Relaxed surfaces of LuHf3Be4SiGe3 (P-6m2)

Miller indices refer to the conventional cell with roughly a = 7.5 Å, c = 3.7 Å. A slab's termination, or an adsorbate's site, needn't be the most stable one. Unless it was free, the lattice is the bulk crystal's, which may come from another functional.

A (20-21) slab (20 Be, 15 Ge, 15 Hf, 5 Lu and 5 Si atoms), relaxed in r2SCAN with the first 12 atoms held:
60
Lattice="7.5128 0 0 3.7564 9.8048 0 0 0 25.8225" pbc="T T F"
Be 1.906 0.642 12.523
Be 5.607 0.642 12.523
Be 3.756 5.555 12.511
Be 7.513 5.576 12.487
Hf 3.756 2.721 12.943
Lu 7.513 2.744 12.917
Hf 5.664 7.657 12.904
Hf 9.361 7.657 12.904
Ge 1.893 4.841 13.316
Ge 5.62 4.841 13.316
Ge 3.756 9.726 13.335
Si 7.513 9.737 13.322
Be 3.756 0.376 7.708
Be 7.513 0.37 7.733
Be 5.685 5.145 7.741
Be 9.341 5.145 7.741
Lu 3.756 7.035 8.007
Hf 1.877 2.126 8.221
Hf 5.636 2.126 8.221
Ge 3.756 4.182 8.187
Ge 5.675 9.133 8.2
Ge 9.351 9.133 8.2
Si 7.513 4.19 8.317
Hf 7.513 6.962 8.253
Be 5.678 7.73 10.045
Be 9.348 7.73 10.045
Be 3.756 2.889 10.057
Be 7.513 2.852 10.066
Hf 5.682 4.933 10.471
Hf 9.343 4.933 10.471
Lu 3.756 9.802 10.454
Hf 7.513 9.796 10.513
Ge 1.906 2.109 10.91
Ge 5.607 2.109 10.91
Ge 3.756 6.981 10.871
Si 7.513 7.017 10.921
Be 1.913 3.372 14.939
Be 5.6 3.372 14.939
Be 3.756 8.273 14.935
Be 7.513 8.318 14.927
Hf 1.894 0.575 15.347
Hf 5.619 0.575 15.347
Hf 3.756 5.434 15.369
Lu 7.513 5.475 15.369
Si 3.756 2.642 15.749
Ge 7.513 2.654 15.771
Ge 5.632 7.58 15.805
Ge 9.393 7.58 15.805
Be 3.756 1.246 17.413
Be 7.513 1.242 17.416
Be 5.627 6.094 17.473
Be 9.399 6.094 17.473
Hf 1.941 3.417 17.626
Hf 5.572 3.417 17.626
Hf 3.756 8.383 17.637
Lu 7.513 8.324 17.873
Si 3.756 5.386 18.244
Ge 1.847 0.565 18.322
Ge 5.666 0.565 18.322
Ge 7.513 5.26 18.333

A (11-21) slab (16 Be, 12 Ge, 12 Hf, 4 Lu and 4 Si atoms), relaxed in r2SCAN with the first 24 atoms held:
48
Lattice="8.3602 0 0 -1.7668 8.1714 0 0 0 24.4647" pbc="T T F"
Be 0.804 2.749 10.244
Lu 0 0 10.263
Ge 2.506 1.365 10.253
Hf 3.27 4.107 10.263
Ge 5.789 5.434 10.274
Be 4.076 6.804 10.283
Hf 4.985 0.97 11.596
Ge 7.464 2.37 11.576
Be 5.789 3.721 11.576
Hf -0.052 5.088 11.555
Si 2.413 6.445 11.576
Be 0.75 7.786 11.576
Be 7.452 0.627 12.907
Lu 1.609 1.994 12.888
Ge 4.114 3.359 12.877
Be 2.413 4.743 12.868
Hf 4.879 6.101 12.888
Ge -0.962 7.428 12.898
Si 5.789 0.267 14.2
Be 4.126 1.609 14.2
Hf 6.593 2.963 14.221
Ge 0.712 4.363 14.2
Be -0.962 5.715 14.2
Hf 1.557 7.082 14.179
Ge 4.174 3.418 7.458
Ge -0.749 7.617 7.485
Lu 4.985 6.104 7.628
Be 7.694 0.925 7.747
Hf 1.656 2.069 7.82
Be 2.56 4.873 7.803
Ge 5.792 0.322 8.757
Si 0.727 4.412 8.816
Be 4.174 1.778 8.917
Be -0.878 5.847 8.887
Hf 6.628 3.044 8.997
Hf 1.557 7.095 9.047
Be 0.662 2.62 15.55
Hf 6.511 8.148 15.457
Lu 3.238 4.058 15.579
Be 3.976 6.781 15.582
Ge 2.454 1.316 15.726
Ge 5.756 5.448 15.711
Hf 5.02 0.952 16.616
Hf -0.09 5.053 16.641
Be 5.726 3.5 16.734
Be 0.472 7.586 16.736
Si 7.413 2.225 16.93
Ge 2.282 6.398 17.021

A (21-31) slab (24 Be, 18 Ge, 18 Hf, 6 Lu and 6 Si atoms), relaxed in r2SCAN with the first 28 atoms held:
72
Lattice="8.3602 0 0 -0.158 10.4985 0 0 0 27.1545" pbc="T T F"
Hf 1.557 7.836 11.343
Lu 1.609 2.587 11.365
Be 7.452 1.268 11.725
Be 7.398 6.517 11.705
Ge 0.712 5.209 12.043
Ge 0.646 10.437 12.059
Hf 6.593 3.858 12.413
Hf 6.488 9.15 12.38
Be 4.126 2.542 12.731
Be 4.022 7.83 12.701
Si 5.789 1.242 13.067
Ge 5.723 6.492 13.056
Lu 3.218 5.173 13.407
Hf 3.166 10.423 13.385
Be 0.646 9.104 13.747
Be 0.701 3.854 13.767
Ge 2.413 2.525 14.101
Ge 2.321 7.795 14.085
Hf 8.254 1.238 14.423
Hf 8.202 6.445 14.455
Be 5.631 10.417 14.744
Be 5.735 5.128 14.774
Si 7.398 3.829 15.109
Ge 7.332 9.078 15.098
Hf 4.932 2.511 15.428
Lu 4.827 7.76 15.45
Be 2.413 1.192 15.79
Be 2.31 6.441 15.81
Ge 4.943 0.543 7.691
Ge 5.904 5.047 7.774
Be 4.276 6.511 7.843
Be 5.865 2.593 8.18
Hf 3.395 3.923 8.506
Be 0.971 2.86 8.643
Hf 3.096 9.056 8.57
Be 0.775 7.936 8.687
Ge 2.547 1.249 8.766
Si 2.322 6.439 8.773
Lu -0.138 10.424 9.286
Hf 8.252 5.188 9.36
Be 5.566 9.263 9.509
Be 5.815 4.017 9.764
Ge 7.479 2.565 9.907
Ge 7.31 7.814 9.859
Hf 4.844 6.559 10.358
Hf 4.949 1.277 10.477
Be 2.422 5.27 10.656
Be 2.365 10.481 10.694
Ge 4.115 3.921 11.077
Si 4.029 9.165 11.056
Ge 4.034 5.109 16.184
Ge 3.946 10.381 16.183
Hf 1.495 3.809 16.479
Hf 1.435 9.006 16.49
Be 7.324 2.481 16.779
Be 7.282 7.682 16.792
Ge 0.714 1.165 17.149
Si 0.625 6.387 17.089
Hf 6.6 5.086 17.441
Lu 6.46 10.321 17.596
Be 3.988 3.794 17.904
Be 3.922 8.988 17.911
Ge 5.677 2.472 18.342
Hf 3.137 1.264 18.369
Hf 2.986 6.506 18.385
Ge 5.646 7.59 18.43
Be 0.56 5.142 18.846
Be 0.53 10.283 18.89
Hf -0.099 7.776 19.2
Ge 2.341 3.856 19.335
Si 2.252 9.051 19.257
Lu 8.24 2.568 19.433

A (10-11) slab (16 Be, 12 Ge, 12 Hf, 4 Lu and 4 Si atoms), relaxed in r2SCAN with the first 20 atoms held:
48
Lattice="7.5128 0 0 3.7564 7.4687 0 0 0 27.4954" pbc="T T F"
Be 3.756 4.591 11.347
Be 7.513 4.618 11.332
Ge 1.893 3.653 11.876
Ge 5.62 3.653 11.876
Hf 5.664 6.451 12.404
Hf 9.361 6.451 12.404
Be 1.906 1.743 12.953
Be 5.607 1.743 12.953
Si 3.756 0.812 13.477
Ge 7.513 0.797 13.486
Hf 3.756 3.572 14.027
Lu 7.513 3.602 14.01
Be 3.756 6.391 14.542
Be 7.513 6.419 14.527
Ge 5.62 5.454 15.07
Ge 9.406 5.454 15.07
Hf 1.908 0.783 15.599
Hf 5.605 0.783 15.599
Be 1.906 3.544 16.147
Be 5.607 3.544 16.147
Lu 3.756 7.159 7.687
Hf 7.513 7.217 7.905
Be 3.756 3.146 8.235
Be 7.513 3.084 8.217
Ge 1.918 1.883 8.359
Ge 5.594 1.883 8.359
Hf 5.704 4.725 9.272
Hf 9.322 4.725 9.272
Be 1.913 0.018 9.762
Be 5.6 0.018 9.762
Ge 3.756 6.493 10.33
Si 7.513 6.518 10.379
Lu 7.513 1.841 10.731
Hf 3.756 1.79 10.793
Si 3.756 2.606 16.632
Ge 7.513 2.584 16.664
Hf 3.756 5.415 17.251
Lu 7.513 5.461 17.268
Be 3.756 0.726 17.687
Be 7.513 0.662 17.688
Ge 5.625 7.325 18.473
Ge 9.4 7.325 18.473
Hf 1.942 2.635 18.692
Hf 5.571 2.635 18.692
Be 5.624 5.229 19.317
Be 9.402 5.229 19.317
Ge 7.513 4.094 19.791
Si 3.756 4.188 19.767
